Relaxed point defects in SiO2 (C2/c)

Each is one defect in a periodic cell, named by the atoms that it adds and removes. Nearby atoms may have rearranged, and its site needn't be the most stable one. Unless it was free, the lattice is the bulk crystal's, which may come from another functional.

N in place of one O atom (NO47Si24, charge +1, atomic moments summing to 1.4 μB), loosely relaxed in r2SCAN:
72
Lattice="0 -9.7343 0 5.4785 -4.8672 -6.7682 8.3071 0 6.8049" pbc="T T T"
O 5.357 -13.497 -5.519
Si 6.893 -8.422 -5.539
O 5.313 -8.605 -5.444
Si 4.125 -4.705 -5.091
O 7.757 -14.216 -4.621
O 7.765 -9.405 -4.635
Si 8.193 -10.963 -4.412
Si 8.211 -6.001 -4.359
O 4.588 -5.642 -3.852
O 4.563 -10.532 -3.84
O 7.79 -11.399 -2.92
O 7.817 -6.479 -2.874
Si 4.253 -6.107 -2.352
Si 4.194 -10.977 -2.33
O 9.488 -13.278 -2.123
O 2.598 -10.851 -2.118
O 9.504 -8.394 -2.141
O 4.672 -7.642 -2.134
O 2.642 -5.977 -2.119
O 4.623 -2.781 -2.102
Si 8.268 -12.323 -1.678
Si 1.368 -9.898 -1.687
Si 8.283 -7.459 -1.665
O 4.999 -10.074 -1.255
O 7.045 -8.406 -1.257
O 11.855 -12.514 -1.225
O 11.899 -7.646 -1.236
O 5.001 -5.199 -1.243
O 7.033 -3.517 -1.221
Si 12.29 -10.985 -1.025
Si 5.455 -8.545 -1.029
Si 12.331 -6.108 -1.01
Si 5.446 -3.663 -1.015
O 8.744 -11.363 -0.466
O 1.847 -8.961 -0.459
O 8.765 -6.556 -0.419
N 1.666 -4.115 -0.441
O 11.999 -10.502 0.479
O 5.072 -8.085 0.468
O 11.963 -5.654 0.495
O 5.031 -3.215 0.481
Si 8.346 -10.917 1.034
Si 1.469 -8.486 1.035
Si 8.362 -6.076 1.064
O 6.758 -11.077 1.241
O 1.9 -6.939 1.237
O 8.766 -9.381 1.286
O 6.769 -6.207 1.27
O 8.807 -4.535 1.251
O 1.894 -2.047 1.328
Si 5.54 -7.153 1.703
Si 5.53 -2.274 1.704
Si 12.379 -9.595 1.753
O 9.16 -11.818 2.117
O 4.3 -6.212 2.133
O 11.154 -8.655 2.171
O 9.143 -6.952 2.191
O 11.198 -3.762 2.152
O 4.306 -1.321 2.152
Si 9.605 -3.614 2.307
Si 9.559 -8.501 2.389
O 5.995 -8.088 2.941
O 6.009 -3.209 2.932
O 9.21 -4.091 3.821
O 9.199 -8.957 3.893
Si 5.602 -8.552 4.435
Si 5.619 -3.661 4.43
O 6.055 -5.201 4.655
O 6.061 -0.344 4.666
Si 9.631 -5.138 4.943
O 8.427 -6.025 5.489
O 8.454 -1.122 5.56

N in place of one O atom (NO95Si48, charge -1), relaxed in r2SCAN:
144
Lattice="5.4785 -9.7343 -6.7682 -5.4785 -9.7343 6.7682 -13.7856 0 -0.0367" pbc="T T T"
Si 0.036 -10.946 -5.739
Si -6.85 -8.509 -5.747
O -8.436 -8.659 -5.551
O -1.556 -11.09 -5.529
O 0.464 -9.411 -5.505
Si -2.789 -12.038 -5.108
Si -9.665 -9.587 -5.075
O 0.837 -11.85 -4.656
O -4.017 -11.091 -4.666
O -6.038 -9.412 -4.673
O 2.86 -8.655 -4.688
O 0.828 -6.979 -4.655
Si -5.608 -10.946 -4.445
Si 1.286 -8.509 -4.427
O -2.323 -12.963 -3.865
O -9.204 -10.553 -3.868
O -2.315 -8.082 -3.86
O -9.188 -5.588 -3.87
O 0.913 -13.824 -2.919
O -5.981 -11.398 -2.945
O 0.922 -8.964 -2.925
O -5.972 -6.536 -2.922
Si -9.585 -15.837 -2.369
Si -2.691 -13.402 -2.357
Si -2.687 -8.53 -2.354
Si -9.571 -6.225 -2.4
Si -2.697 -3.665 -2.351
Si -9.542 -10.966 -2.34
N -9.202 -7.796 -2.266
O -11.177 -15.699 -2.154
O -9.163 -12.539 -2.16
O -11.178 -5.907 -2.232
O -2.247 -14.933 -2.125
O -4.282 -13.263 -2.134
O -11.144 -10.827 -2.131
O -2.233 -10.063 -2.13
O -4.272 -8.403 -2.136
O -2.254 -5.198 -2.124
O -4.29 -3.533 -2.136
Si -12.395 -5.011 -1.752
Si -12.412 -14.759 -1.72
Si -5.523 -12.324 -1.705
Si -12.383 -9.888 -1.724
Si -5.537 -7.494 -1.687
Si -5.537 -2.606 -1.704
O -1.897 -17.36 -1.252
O 0.139 -15.698 -1.251
O -8.781 -14.948 -1.28
O -6.756 -13.268 -1.273
O -1.885 -12.496 -1.281
O 0.158 -10.836 -1.265
O -1.879 -7.63 -1.273
O 0.146 -5.946 -1.265
O -8.819 -5.23 -1.297
O -6.769 -3.546 -1.28
O -1.9 -2.767 -1.26
O -8.681 -10.195 -1.218
O -6.719 -8.456 -1.215
Si -8.352 -13.404 -1.062
Si -8.368 -8.572 -1.114
Si -8.37 -3.719 -1.075
Si -1.456 -15.827 -1.026
Si -1.432 -10.966 -1.049
Si -1.439 -6.095 -1.045
O -11.945 -18.687 -0.487
O -5.065 -16.246 -0.474
O -11.945 -13.824 -0.488
O -5.06 -11.386 -0.474
O -11.965 -8.958 -0.476
O -5.047 -6.531 -0.47
O -11.954 -4.073 -0.504
O -5.069 -1.663 -0.474
O -8.721 -17.821 0.446
O -8.717 -12.967 0.449
O -8.73 -3.24 0.434
O -1.835 -15.361 0.466
O -1.813 -10.519 0.456
O -8.682 -8.177 0.461
O -1.818 -5.658 0.462
O -1.81 -0.803 0.487
Si -5.438 -15.802 1.033
Si -12.332 -13.374 1.015
Si -5.441 -10.929 1.026
Si -12.327 -8.507 1.018
Si -5.438 -6.085 1.026
Si -12.319 -3.646 1.001
O -11.881 -16.712 1.246
O -7.033 -15.936 1.243
O -13.927 -13.481 1.201
O -11.879 -11.842 1.241
O -13.921 -8.639 1.245
O -11.896 -6.973 1.245
O -13.911 -3.783 1.235
O -11.885 -2.111 1.237
O -4.998 -14.269 1.26
O -7.026 -11.079 1.255
O -4.99 -9.4 1.26
O -7.024 -6.229 1.252
O -4.997 -4.548 1.259
Si -8.266 -16.877 1.68
Si -15.151 -14.429 1.676
Si -8.262 -12.016 1.675
Si -15.15 -9.588 1.663
Si -8.252 -7.203 1.65
Si -15.149 -4.719 1.66
O -9.502 -15.942 2.111
O -11.54 -14.28 2.103
O -2.611 -13.478 2.108
O -4.639 -11.823 2.112
O -9.497 -11.084 2.12
O -11.535 -9.409 2.111
O -2.602 -8.651 2.133
O -4.629 -6.972 2.123
O -9.485 -6.249 2.095
O -11.51 -4.546 2.084
O -2.605 -3.787 2.124
Si -11.098 -15.814 2.347
Si -4.199 -13.356 2.343
Si -11.088 -10.942 2.331
Si -4.195 -8.506 2.35
Si -11.069 -6.082 2.314
Si -4.197 -3.648 2.341
O -7.802 -12.952 2.914
O -14.691 -10.527 2.895
O -7.782 -8.091 2.928
O -14.692 -5.66 2.894
O -4.595 -13.786 3.844
O -11.47 -11.395 3.832
O -11.45 -6.518 3.824
O -4.567 -8.953 3.855
Si -15.063 -10.979 4.4
Si -8.165 -8.53 4.425
O -14.625 -12.507 4.622
O -16.655 -10.83 4.615
O -9.76 -8.396 4.642
O -14.625 -7.638 4.624
O -7.729 -10.064 4.668
Si -17.889 -9.892 5.051
Si -10.996 -7.453 5.061
O -5.337 -10.834 5.516
O -14.266 -10.068 5.482
O -12.234 -8.393 5.491
Si -13.825 -8.536 5.711
Si -6.929 -10.97 5.751

N in place of one O atom (NO95Si48, atomic moments summing to 0.6 μB), loosely relaxed in r2SCAN:
144
Lattice="5.4785 -9.7343 -6.7682 -5.4785 -9.7343 6.7682 -13.7856 0 -0.0367" pbc="T T T"
Si -6.849 -8.506 -5.753
Si 0.045 -10.937 -5.74
O -1.547 -11.073 -5.522
O 0.484 -9.404 -5.515
O -8.439 -8.642 -5.527
Si -2.781 -12.012 -5.086
Si -9.667 -9.588 -5.086
O 0.841 -11.842 -4.655
O -4.015 -11.072 -4.65
O -6.047 -9.405 -4.668
O 2.873 -8.652 -4.641
O 0.841 -6.973 -4.649
Si -5.608 -10.939 -4.438
Si 1.284 -8.508 -4.426
O -2.317 -12.952 -3.855
O -9.199 -10.527 -3.852
O -2.315 -8.083 -3.858
O -9.184 -5.58 -3.87
O 0.907 -13.822 -2.925
O -5.987 -11.388 -2.936
O 0.905 -8.96 -2.924
O -5.989 -6.519 -2.944
Si -9.585 -15.839 -2.372
Si -2.693 -13.401 -2.352
Si -9.578 -10.991 -2.354
Si -2.692 -8.534 -2.357
Si -9.59 -6.068 -2.388
Si -2.691 -3.663 -2.35
O -11.178 -15.7 -2.16
O -9.155 -12.534 -2.154
O -11.172 -10.834 -2.157
N -9.17 -7.71 -2.231
O -11.185 -5.957 -2.165
O -2.251 -14.933 -2.121
O -4.286 -13.264 -2.138
O -2.25 -10.067 -2.126
O -4.286 -8.396 -2.148
O -2.253 -5.197 -2.123
O -4.285 -3.528 -2.14
Si -12.411 -14.757 -1.728
Si -5.523 -12.327 -1.705
Si -12.409 -9.894 -1.729
Si -5.523 -7.461 -1.715
Si 1.365 -5.019 -1.686
Si -5.519 -2.585 -1.709
O 0.141 -15.695 -1.251
O -8.785 -14.947 -1.279
O -6.755 -13.271 -1.271
O -1.896 -12.499 -1.266
O -6.758 -8.415 -1.299
O -1.899 -7.634 -1.266
O 0.136 -5.965 -1.254
O -8.794 -5.186 -1.28
O -6.753 -3.524 -1.275
O -1.895 -2.769 -1.256
O -1.895 -17.363 -1.245
O 0.143 -10.831 -1.249
O -8.777 -10.145 -1.219
Si -8.348 -13.412 -1.056
Si -8.346 -3.654 -1.056
Si -1.451 -15.829 -1.031
Si -1.451 -10.967 -1.039
Si -8.34 -8.6 -1.029
Si -1.457 -6.101 -1.037
O -11.953 -18.686 -0.489
O -5.058 -16.248 -0.472
O -11.942 -13.815 -0.501
O -5.06 -11.386 -0.473
O -11.942 -8.95 -0.498
O -5.069 -6.529 -0.475
O -11.95 -4.084 -0.492
O -5.058 -1.648 -0.476
O -8.723 -17.817 0.446
O -8.718 -12.965 0.45
O -8.723 -3.211 0.447
O -1.823 -15.37 0.47
O -1.828 -10.519 0.463
O -8.699 -8.143 0.477
O -1.83 -5.657 0.467
O -1.816 -0.795 0.482
Si -5.433 -15.804 1.032
Si -12.319 -13.361 0.999
Si -5.434 -10.937 1.03
Si -12.321 -8.506 1.008
Si -5.436 -6.078 1.03
Si -12.323 -3.64 1.014
O -11.882 -16.706 1.235
O -7.026 -15.937 1.246
O -13.915 -13.474 1.2
O -11.871 -11.831 1.228
O -7.025 -11.075 1.245
O -13.914 -8.645 1.218
O -11.88 -6.972 1.23
O -7.028 -6.222 1.243
O -13.915 -3.78 1.23
O -11.882 -2.107 1.242
O -4.99 -14.271 1.258
O -4.991 -9.403 1.255
O -4.995 -4.543 1.253
Si -8.259 -16.879 1.679
Si -15.143 -14.412 1.65
Si -8.256 -12.019 1.677
Si -15.15 -9.582 1.658
Si -8.251 -7.169 1.691
Si -15.152 -4.718 1.662
O -9.495 -15.942 2.116
O -11.529 -14.267 2.089
O -2.602 -13.486 2.118
O -4.637 -11.833 2.12
O -9.486 -11.076 2.114
O -11.519 -9.403 2.094
O -2.598 -8.642 2.129
O -4.63 -6.973 2.114
O -9.491 -6.227 2.105
O -11.519 -4.543 2.095
O -2.603 -3.779 2.127
Si -11.089 -15.801 2.32
Si -4.194 -13.365 2.342
Si -11.078 -10.936 2.323
Si -4.191 -8.507 2.345
Si -11.082 -6.078 2.322
Si -4.196 -3.642 2.34
O -7.791 -12.95 2.915
O -14.684 -10.517 2.892
O -7.781 -8.085 2.936
O -14.687 -5.657 2.894
O -4.568 -13.817 3.845
O -11.461 -11.384 3.824
O -4.568 -8.954 3.848
O -11.458 -6.522 3.826
Si -15.063 -10.962 4.395
Si -8.166 -8.533 4.436
O -14.623 -12.495 4.621
O -16.656 -10.828 4.61
O -9.76 -8.395 4.639
O -14.624 -7.638 4.62
O -7.729 -10.067 4.664
Si -17.892 -9.891 5.046
Si -10.997 -7.455 5.064
O -5.336 -10.835 5.519
O -14.265 -10.065 5.484
O -12.232 -8.394 5.497
Si -6.927 -10.971 5.745
Si -13.825 -8.532 5.711

Sb in place of one Si atom (O48SbSi23, charge +1), loosely relaxed in r2SCAN:
72
Lattice="0 -9.7343 0 5.4785 -4.8672 -6.7682 8.3071 0 6.8049" pbc="T T T"
O 5.452 -13.224 -5.623
O 5.344 -8.66 -5.507
Si 4.11 -9.601 -5.074
Sb 4.111 -4.642 -5.075
O 7.671 -14.285 -4.623
O 7.764 -9.383 -4.637
Si 8.269 -10.893 -4.398
Si 8.131 -6.089 -4.388
O 4.57 -10.536 -3.839
O 4.765 -5.773 -3.745
O 7.827 -11.39 -2.928
O 7.754 -6.55 -2.891
Si 4.187 -10.997 -2.342
Si 4.203 -6.138 -2.226
O 2.615 -5.874 -2.229
O 4.633 -2.812 -2.166
O 9.506 -13.257 -2.099
O 2.584 -10.882 -2.139
O 9.503 -8.423 -2.131
O 4.568 -7.676 -1.996
Si 8.261 -12.321 -1.675
Si 1.394 -9.891 -1.698
Si 8.261 -7.493 -1.674
O 11.951 -7.676 -1.345
O 7.018 -3.526 -1.251
O 11.89 -12.547 -1.177
O 4.978 -10.113 -1.231
O 7.02 -8.423 -1.218
O 4.982 -5.207 -1.175
Si 12.319 -6.138 -1.118
Si 12.336 -10.997 -1.003
Si 5.434 -8.586 -0.958
Si 5.428 -3.659 -1.022
O 1.941 -8.96 -0.489
O 8.769 -6.549 -0.459
O 1.825 -4.096 -0.462
O 8.693 -11.388 -0.423
O 11.762 -5.772 0.403
O 5.004 -3.165 0.446
O 11.959 -10.537 0.495
O 5.077 -8.116 0.546
Si 8.257 -10.893 1.05
Si 1.623 -8.446 0.993
Si 8.394 -6.089 1.039
Si 1.457 -3.643 1.046
O 6.662 -10.998 1.236
O 2.116 -6.943 1.206
O 6.804 -6.21 1.243
O 8.764 -9.383 1.285
O 8.856 -4.551 1.272
O 1.855 -2.094 1.269
Si 5.574 -7.124 1.731
Si 5.475 -2.256 1.694
O 9.193 -6.962 2.149
O 8.937 -11.81 2.209
O 11.182 -8.662 2.164
O 4.387 -6.133 2.191
O 4.243 -1.342 2.179
O 11.074 -3.495 2.283
Si 9.59 -8.51 2.374
Si 9.424 -3.58 2.426
O 5.972 -3.246 2.879
O 6.048 -8.031 2.98
O 9.216 -8.964 3.88
O 9.098 -4.096 3.907
Si 5.618 -8.525 4.446
Si 5.611 -3.719 4.382
O 6.059 -0.34 4.6
O 6.067 -5.246 4.655
Si 9.648 -5.024 5.116
O 8.461 -6.018 5.559
O 8.428 -1.008 5.647

Sb in place of one Si atom (O48SbSi23, charge -1), loosely relaxed in r2SCAN:
72
Lattice="0 -9.7343 0 5.4785 -4.8672 -6.7682 8.3071 0 6.8049" pbc="T T T"
O 5.064 -4.379 -5.934
Sb 6.607 -12.876 -5.525
O 5.433 -8.666 -5.359
Si 4.143 -9.555 -4.988
O 7.99 -9.17 -4.685
O 7.774 -14.151 -4.5
Si 8.156 -5.96 -4.415
O 4.504 -5.875 -3.83
O 4.53 -10.502 -3.744
O 7.917 -11.269 -3.119
O 7.812 -6.558 -2.938
Si 4.157 -6.121 -2.277
Si 4.1 -10.923 -2.247
O 9.464 -8.494 -2.15
O 9.511 -13.153 -2.124
O 2.585 -5.846 -2.088
O 4.487 -2.746 -2.084
O 2.521 -10.758 -2.036
O 4.536 -7.643 -1.926
Si 8.255 -12.189 -1.831
Si 8.255 -7.51 -1.719
O 6.981 -3.368 -1.456
O 11.893 -7.688 -1.358
O 5.055 -5.168 -1.319
O 4.961 -10.078 -1.154
O 6.988 -8.389 -1.23
O 11.876 -12.465 -1.133
Si 5.43 -3.618 -1.104
Si 12.332 -10.934 -0.95
Si 12.243 -6.169 -0.951
Si 5.405 -8.54 -0.901
O 8.631 -11.272 -0.543
O 1.765 -8.801 -0.466
O 8.814 -6.596 -0.502
O 1.75 -3.929 -0.483
O 5.128 -3.203 0.422
O 11.98 -10.45 0.549
O 5.126 -8.128 0.631
O 11.625 -6.086 0.558
O 2.652 -6.629 0.9
Si 8.359 -10.943 1.014
Si 8.452 -6.14 0.997
Si 1.514 -3.517 1.063
O 6.878 -6.312 1.197
O 8.789 -4.582 1.216
O 1.846 -1.952 1.244
O 6.78 -11.073 1.321
O 8.843 -9.43 1.292
Si 12.233 -5.076 1.69
Si 5.511 -2.272 1.683
Si 5.653 -7.143 1.802
O 9.207 -11.903 2.014
O 9.214 -6.991 2.142
O 4.272 -1.338 2.102
Si 3.041 -5.839 2.223
O 11.127 -4.01 2.219
O 11.199 -8.647 2.26
Si 9.557 -3.708 2.345
Si 9.597 -8.535 2.42
O 4.65 -6.001 2.354
O 5.938 -3.27 2.88
O 6.114 -8.08 3.042
O 9.119 -8.975 3.887
O 9.101 -4.089 3.852
Si 5.582 -3.726 4.382
Si 5.626 -8.493 4.526
O 6.062 -5.233 4.686
O 5.965 -0.303 4.814
Si 9.638 -4.938 5.134
Si 9.571 -9.82 5.216
O 8.449 -5.924 5.614
O 8.351 -1.104 5.571

Sb in place of one Si atom (O48SbSi23, atomic moments summing to 0.8 μB), loosely relaxed in r2SCAN:
72
Lattice="0 -9.7343 0 5.4785 -4.8672 -6.7682 8.3071 0 6.8049" pbc="T T T"
O 5.34 -8.703 -5.463
Sb 4.283 -4.641 -5.282
O 5.642 -12.934 -5.029
Si 4.09 -9.624 -5.031
O 7.884 -14.266 -4.692
O 7.828 -9.333 -4.725
Si 8.171 -6.097 -4.442
O 4.656 -5.844 -3.84
O 4.49 -10.473 -3.725
O 7.873 -11.322 -3.001
O 7.777 -6.54 -2.939
Si 4.172 -6.137 -2.329
Si 4.11 -10.949 -2.237
O 9.441 -8.49 -2.189
O 2.586 -5.891 -2.171
O 9.526 -13.193 -2.137
O 4.536 -2.757 -2.066
O 2.518 -10.804 -1.984
O 4.502 -7.676 -1.981
Si 8.261 -12.272 -1.747
Si 8.239 -7.507 -1.726
O 11.873 -7.739 -1.387
O 7.008 -3.488 -1.399
O 6.974 -8.402 -1.275
O 5.014 -5.217 -1.296
O 11.924 -12.61 -1.153
O 4.933 -10.079 -1.133
Si 12.172 -6.188 -1.122
Si 5.434 -3.678 -1.089
Si 12.327 -11.043 -0.962
Si 5.397 -8.541 -0.947
O 8.649 -11.358 -0.47
O 8.778 -6.594 -0.504
O 1.738 -4.031 -0.517
O 1.607 -8.897 -0.403
O 11.545 -5.875 0.348
O 5.112 -3.302 0.436
O 11.984 -10.607 0.552
O 5.12 -8.055 0.569
Si 8.292 -10.944 1.048
Si 8.453 -6.088 0.993
Si 1.429 -3.615 1.01
Si 1.639 -8.345 1.109
O 2.356 -6.909 1.118
O 6.858 -6.172 1.209
O 8.914 -4.554 1.192
O 1.815 -2.061 1.238
O 6.713 -11.116 1.305
O 8.724 -9.41 1.292
Si 5.64 -7.066 1.742
Si 5.518 -2.389 1.691
O 9.091 -11.85 2.125
O 11.139 -8.689 2.128
O 9.175 -6.984 2.132
O 4.264 -1.493 2.131
O 4.498 -6.032 2.231
Si 2.891 -5.957 2.313
O 11.172 -3.665 2.326
Si 9.557 -8.529 2.372
Si 9.558 -3.638 2.366
O 5.969 -3.393 2.875
O 6.103 -7.983 2.992
O 9.078 -4.135 3.827
O 9.17 -8.971 3.878
Si 5.632 -8.533 4.431
Si 5.555 -3.813 4.374
O 5.985 -0.372 4.535
O 5.977 -5.332 4.726
Si 9.62 -5.012 5.075
Si 9.558 -9.87 5.165
O 8.428 -5.999 5.542
O 8.295 -1.06 5.586

Ge in place of one O atom (GeO47Si24, charge -2), loosely relaxed in r2SCAN:
72
Lattice="0 -9.7343 0 5.4785 -4.8672 -6.7682 8.3071 0 6.8049" pbc="T T T"
O 5.359 -13.666 -5.592
O 5.33 -8.457 -5.63
Si 4.125 -4.719 -4.835
O 7.822 -14.244 -4.671
O 7.695 -9.373 -4.601
Si 8.222 -6.06 -4.463
Si 8.093 -10.926 -4.351
O 4.728 -10.136 -3.847
O 4.519 -6 -3.822
O 7.85 -6.539 -2.969
O 7.828 -11.339 -2.819
Ge 4.068 -3.345 -2.73
Si 4.18 -10.894 -2.493
O 2.664 -10.31 -2.319
Si 4.261 -6.269 -2.247
O 9.544 -13.197 -2.005
O 9.571 -8.282 -1.964
O 4.583 -7.846 -2.04
O 2.665 -6.141 -1.923
Si 8.241 -7.415 -1.672
Si 1.539 -4.998 -1.71
Si 8.261 -12.313 -1.596
O 5.094 -10.244 -1.251
O 7.05 -8.424 -1.269
O 12.054 -7.571 -1.283
O 11.974 -12.407 -1.228
O 7.111 -3.6 -1.17
O 5.287 -5.58 -1.149
Si 5.48 -3.911 -1.096
Si 12.418 -10.875 -0.988
Si 5.466 -8.696 -1.003
Si 12.453 -6.042 -0.887
O 8.557 -6.388 -0.472
O 8.731 -11.337 -0.387
O 1.869 -8.755 -0.446
O 1.869 -4.09 -0.421
O 12.009 -10.423 0.51
O 5.115 -8.281 0.527
O 5.158 -3.402 0.463
O 12.163 -5.797 0.641
Si 8.187 -5.986 1.042
Si 1.455 -3.595 1.034
Si 8.346 -10.927 1.121
Si 1.426 -8.485 1.078
O 1.925 -2.069 1.232
O 6.76 -11.128 1.29
O 6.64 -6.275 1.329
O 8.441 -4.427 1.325
O 8.713 -9.374 1.371
O 1.723 -6.935 1.406
Si 5.536 -2.384 1.642
Si 12.429 -9.387 1.689
Si 5.446 -7.261 1.731
O 10.951 -3.997 1.673
O 9.113 -6.858 2.04
O 4.317 -1.402 2.049
O 11.11 -8.54 2.07
O 4.176 -6.335 2.096
O 9.16 -11.828 2.193
Si 9.523 -3.678 2.293
Si 9.538 -8.377 2.359
O 5.939 -8.13 3.002
O 5.95 -3.234 2.953
O 9.267 -4.208 3.795
O 9.117 -8.656 3.89
Si 5.671 -3.591 4.492
Si 5.65 -8.49 4.55
O 6.07 -5.137 4.715
O 6.071 -0.273 4.853
Si 9.689 -9.609 5.08
O 8.512 -5.86 5.55
O 8.531 -0.924 5.487

Ge in place of one O atom (GeO47Si24), loosely relaxed in r2SCAN:
72
Lattice="0 -9.7343 0 5.4785 -4.8672 -6.7682 8.3071 0 6.8049" pbc="T T T"
O 5.357 -13.497 -5.496
O 5.206 -8.564 -5.55
Si 6.808 -8.352 -5.464
O 6.983 -6.85 -4.874
O 7.78 -14.165 -4.526
O 7.587 -9.407 -4.472
Si 8.133 -10.925 -4.373
Si 8.142 -5.972 -4.197
O 4.574 -10.452 -3.909
O 4.504 -5.644 -3.9
O 7.846 -11.464 -2.883
O 8.06 -6.285 -2.623
Si 4.293 -10.921 -2.401
Si 4.144 -6.151 -2.424
O 4.911 -12.405 -2.272
O 2.539 -6.245 -2.251
O 2.683 -10.789 -2.178
O 4.741 -7.622 -2.183
O 9.54 -13.343 -2.068
O 9.519 -8.459 -2.125
Si 8.288 -12.418 -1.655
Si 1.423 -9.917 -1.654
Si 8.371 -7.473 -1.579
O 5.045 -10.029 -1.282
O 11.91 -7.631 -1.305
O 4.839 -5.153 -1.333
O 7.081 -3.683 -1.269
O 11.868 -12.506 -1.224
O 7.073 -8.359 -1.238
Si 12.398 -6.117 -1.059
Si 5.475 -3.676 -1.124
Si 12.315 -10.974 -1.016
Si 5.482 -8.498 -1.044
Ge 2.472 -3.446 -0.693
O 8.677 -11.455 -0.408
O 1.874 -9.034 -0.379
O 8.897 -6.741 -0.252
O 5.041 -8.042 0.441
O 11.987 -5.613 0.415
O 5.123 -3.254 0.398
O 11.865 -10.478 0.455
Si 8.283 -10.97 1.083
Si 1.476 -8.49 1.095
Si 8.336 -6.125 1.118
O 6.726 -6.181 1.211
O 8.809 -4.589 1.181
O 6.679 -11.049 1.269
O 1.886 -6.94 1.269
O 8.726 -9.444 1.354
Si 12.319 -9.539 1.69
Si 5.479 -7.094 1.681
Si 12.4 -4.69 1.678
Si 5.463 -2.298 1.657
O 4.151 -1.439 2.029
O 4.248 -6.132 2.095
O 11.149 -3.76 2.107
O 9.048 -11.901 2.172
O 11.083 -8.629 2.176
O 8.99 -7 2.316
Si 9.544 -3.695 2.309
Si 9.497 -8.524 2.446
O 5.938 -8.024 2.924
O 5.941 -3.228 2.886
O 9.091 -4.298 3.734
O 9.175 -8.996 3.956
Si 5.647 -8.539 4.427
Si 5.632 -3.689 4.398
O 6.1 -5.215 4.613
O 6.205 -0.315 4.587
Si 9.676 -5.182 4.994
O 8.433 -6.049 5.574
O 8.546 -1.217 5.57

Ge in place of one O atom (GeO47Si24, charge +2), loosely relaxed in r2SCAN:
72
Lattice="0 -9.7343 0 5.4785 -4.8672 -6.7682 8.3071 0 6.8049" pbc="T T T"
O 5.353 -13.432 -5.512
O 5.373 -8.592 -5.482
O 7.188 -6.785 -5.047
O 7.786 -9.322 -4.62
O 7.722 -14.111 -4.395
Si 8.184 -10.867 -4.366
Si 8.169 -5.907 -4.114
O 4.595 -5.563 -3.853
O 4.283 -10.372 -3.814
O 7.765 -11.33 -2.868
O 7.979 -6.337 -2.561
Si 4.208 -6.093 -2.397
Si 4.239 -10.904 -2.317
O 2.574 -6.216 -2.324
O 4.774 -2.68 -2.21
O 9.402 -13.285 -2.119
O 9.542 -8.473 -2.137
O 4.79 -7.557 -2.126
O 2.646 -11.031 -1.786
Si 8.226 -12.289 -1.647
Si 8.373 -7.545 -1.557
Si 1.446 -9.914 -1.515
O 11.94 -7.654 -1.307
O 4.99 -9.988 -1.249
O 7.092 -8.444 -1.197
O 4.778 -5.086 -1.246
Ge 2.298 -3.393 -1.188
O 11.692 -12.544 -1.144
Si 12.302 -11.065 -1.082
O 7.012 -3.517 -1.145
Si 5.499 -8.479 -0.999
Si 12.321 -6.113 -1.023
Si 5.421 -3.608 -1.033
O 8.702 -11.346 -0.403
O 1.908 -9.011 -0.283
O 8.924 -6.918 -0.15
O 12.154 -10.51 0.411
O 4.881 -3.084 0.409
O 5.086 -8.022 0.489
O 11.997 -5.649 0.488
Si 8.253 -10.936 1.091
Si 8.36 -6.12 1.096
O 8.898 -4.616 1.05
O 6.663 -11.051 1.244
Si 1.484 -8.44 1.182
Si 1.483 -3.423 1.188
O 1.906 -6.89 1.3
O 6.797 -6.213 1.357
O 8.671 -9.405 1.483
Si 12.412 -9.504 1.637
Si 12.442 -4.662 1.692
Si 5.418 -2.233 1.707
Si 5.51 -7.133 1.767
O 11.131 -8.519 1.862
O 11.168 -3.747 2.116
O 9.03 -11.911 2.156
O 4.302 -6.17 2.203
Si 9.569 -3.684 2.193
O 4.233 -1.284 2.232
Si 9.645 -8.567 2.429
O 9.113 -6.898 2.525
O 5.949 -3.245 2.857
O 5.971 -8.076 2.996
O 9.062 -4.468 3.563
O 9.583 -8.984 3.976
Si 9.374 -5.984 4.042
Si 5.654 -3.699 4.38
Si 5.513 -8.57 4.469
O 6.129 -5.227 4.597
O 6.02 -0.353 4.676
O 8.392 -6.371 5.222
O 8.458 -1.097 5.525

Ge in place of one O atom (GeO47Si24, charge +4), loosely relaxed in r2SCAN:
72
Lattice="0 -9.7343 0 5.4785 -4.8672 -6.7682 8.3071 0 6.8049" pbc="T T T"
O 5.377 -13.414 -5.531
Si 4.212 -9.506 -5.026
Si 4.203 -4.649 -5.02
O 5.435 -8.412 -4.917
O 7.747 -14.246 -4.684
Si 6.94 -8.125 -4.52
Si 8.202 -10.98 -4.299
O 7.823 -9.401 -4.345
O 4.31 -10.495 -3.754
O 4.739 -5.528 -3.764
O 7.572 -7 -3.259
O 7.68 -11.578 -2.901
O 2.576 -6.247 -2.494
Si 4.193 -6.118 -2.355
Si 11.027 -13.361 -2.198
Si 4.177 -10.995 -2.247
O 9.416 -13.406 -2.087
O 9.565 -8.362 -2.131
O 4.751 -7.606 -2.072
O 4.569 -2.787 -2.026
O 2.504 -10.996 -1.88
Si 1.383 -9.766 -1.676
Si 8.216 -7.662 -1.711
Si 8.176 -12.463 -1.639
O 7.013 -8.63 -1.326
O 11.969 -7.623 -1.192
O 6.942 -3.681 -1.169
O 4.825 -10.038 -1.14
O 4.69 -5.184 -1.129
O 11.646 -12.443 -0.998
Si 12.398 -11.018 -1.043
Ge 1.472 -2.749 -1.002
Si 5.428 -8.551 -0.939
Si 12.303 -6.081 -0.919
Si 5.345 -3.718 -0.923
O 8.655 -11.443 -0.47
O 1.837 -8.837 -0.48
O 8.537 -6.603 -0.532
O 12.619 -10.341 0.412
O 5.201 -8.057 0.568
O 12.08 -5.687 0.609
O 4.995 -3.18 0.561
Si 8.289 -5.996 0.937
Si 8.313 -10.915 1.007
Si 1.477 -8.377 1.044
O 8.944 -4.538 0.986
O 2.02 -2.145 1.135
O 8.731 -9.341 1.224
O 6.739 -11.025 1.282
O 1.953 -6.868 1.257
O 6.782 -6.117 1.413
Si 5.563 -7.117 1.84
Si 5.571 -2.273 1.77
O 11.175 -8.606 1.876
O 9.155 -11.824 2.092
Si 9.632 -3.624 2.142
O 11.231 -3.737 2.154
Si 2.796 -1.123 2.235
Si 9.631 -8.522 2.26
O 9.163 -6.843 2.294
O 4.309 -6.215 2.274
O 4.354 -1.314 2.305
O 6.099 -3.194 2.982
O 6.045 -7.999 3.109
O 9.136 -4.379 3.537
O 9.373 -8.982 3.789
Si 9.386 -5.947 3.9
Si 5.69 -3.657 4.467
O 6.092 -5.177 4.744
O 6.144 -0.258 4.778
O 8.37 -6.431 5.012
O 8.522 -1.142 5.588
